Zn3H2I4 (I4/mmm)

This crystal was derived from Mg3H2I4 (I4/mmm; itself a randomly generated crystal) by replacing Mg by Zn.

We optimised the atoms and lattice with plane-wave r2SCAN in VASP, keeping the symmetry. For comparison we relaxed it with PBEsol (VASP) and the machine-learned potential PET-OMAD-S.

Computing times, on virtual CPUs of a shared server
Method | k-points | One run
r2SCAN (VASP) | 6×6×6 | not given
r2SCAN (GPAW) | 6×6×6 | 3 min on 8 CPUs
PBEsol (VASP) | 6×6×6 | not given
LAK (VASP) | 6×6×6 | not given
PET-OMAD-S | n/a | under 1 s on 1 CPU
One run is the wall time to compute the 9-atom cell from scratch, at fixed geometry with those k-points, plus any analysis of its bands, orbitals and charges, which differs between methods.

A machine-learned potential finds that this structure, once disturbed, distorts and gains at least 163 meV per atom. The density of states is a broadened average over interpolated bands, and can be 20% or more from the value at the Fermi level itself. The orbitals' densities at the program's own Fermi level add up to more than the r2SCAN density of states. Two such values in three are over 10% too low, and some by half. The formation energy's elemental references include the I2 molecule.

The crystal is tetragonal (I4/mmm). Its primitive cell in JSON:
{"lattice_angstrom": [[-4.1181, 4.1181, 3.6636], [4.1181, -4.1181, 3.6636], [4.1181, 4.1181, -3.6636]], "species": ["H", "H", "Zn", "Zn", "Zn", "I", "I", "I", "I"], "fractional": [[0.75, 0.25, 0.5], [0.25, 0.75, 0.5], [0.5, 0.5, 0.0], [0.5, 0.0, 0.5], [0.0, 0.5, 0.5], [0.2696, 0.7304, 0.0], [0.7304, 0.2696, 0.0], [0.7304, 0.7304, 0.4608], [0.2696, 0.2696, 0.5392]]}

Property | Method and value
Formation energy (eV/atom) | r2SCAN gives −0.261, PBEsol gives −0.232, PET-OMAD-S gives −0.214
Volume per atom (Å³) | r2SCAN gives 27.61, PBEsol gives 26.64, PET-OMAD-S gives 26.49
Density of states at E_F (states/eV per atom) | r2SCAN gives 0.07, PBEsol gives 0.11

It has no band gap in r2SCAN, and the states at the Fermi level are mainly I p.

At 0 K, PET-OMAD-S finds a vibration that is very soft or unstable.